Relaxed point defects in Ni3Fe2 (I4/mmm)

Each is one defect in a periodic cell, named by the atoms that it adds and removes. Nearby atoms may have rearranged, and its site needn't be the most stable one. Unless it was free, the lattice is the bulk crystal's, which may come from another functional.

One Fe vacancy (Fe29Ni45, net moment 114.7 μB), relaxed in r2SCAN:
74
Lattice="3.7535 3.7535 8.8086 10.0094 2.5023 0 12.5117 12.5117 0" pbc="T T T"
Ni 7.515 7.515 0.022
Ni 9.998 7.518 0.019
Ni 10 10 0.018
Ni 17.528 12.5 0.019
Fe 1.251 1.251 1.749
Fe 11.258 11.258 1.75
Fe 3.754 3.754 1.763
Fe 6.254 3.759 1.762
Fe 8.753 3.751 1.753
Fe 8.756 6.248 1.785
Fe 6.256 6.256 1.765
Fe 11.261 6.259 1.759
Fe 8.759 8.759 1.79
Fe 11.271 8.756 1.783
Fe 13.768 8.756 1.762
Fe 13.76 11.256 1.753
Fe 16.257 11.259 1.785
Fe 16.268 13.763 1.759
Fe 18.765 13.774 1.783
Ni 2.496 2.496 3.548
Ni 10.012 5.006 3.536
Ni 12.513 10.006 3.538
Ni 12.511 12.511 3.537
Ni 15.015 12.514 3.536
Ni 20.016 15.015 3.538
Ni 5.001 2.501 3.555
Ni 5.004 5.004 3.553
Ni 7.513 4.996 3.553
Ni 7.504 7.504 3.556
Ni 10.016 7.505 3.557
Ni 12.511 7.504 3.555
Ni 10.02 10.02 3.552
Ni 15.005 10.015 3.553
Ni 17.514 12.518 3.557
Ni 13.75 13.75 5.249
Ni 6.269 3.744 5.281
Ni 3.755 3.755 5.27
Ni 8.767 6.242 5.279
Ni 11.256 6.244 5.282
Ni 6.255 6.255 5.262
Ni 8.757 8.757 5.268
Ni 11.267 8.769 5.282
Ni 13.754 8.771 5.281
Ni 11.274 11.274 5.25
Ni 13.748 11.277 5.252
Ni 16.251 11.27 5.279
Ni 16.254 13.759 5.282
Ni 18.778 13.77 5.282
Ni 21.286 16.25 5.252
Fe 10.01 4.847 7.037
Fe 5.007 5.007 7.034
Fe 7.509 5.004 7.037
Fe 7.506 7.506 7.033
Fe 10.011 7.489 7.032
Fe 12.508 7.527 7.034
Fe 10.013 10.013 7.037
Fe 15.013 10.011 7.037
Fe 12.509 10.169 7.037
Fe 14.856 12.512 7.037
Fe 17.498 12.513 7.032
Fe 15.009 15.009 7.038
Fe 17.536 15.01 7.034
Fe 20.178 15.012 7.037
Ni 3.755 3.755 8.789
Ni 8.767 6.244 8.786
Ni 11.252 6.248 8.782
Ni 6.257 6.257 8.799
Ni 8.756 8.756 8.794
Ni 11.265 8.768 8.785
Ni 13.753 8.772 8.785
Ni 16.254 11.269 8.786
Ni 16.257 13.754 8.782
Ni 18.777 13.768 8.785
Ni 18.782 16.255 8.785
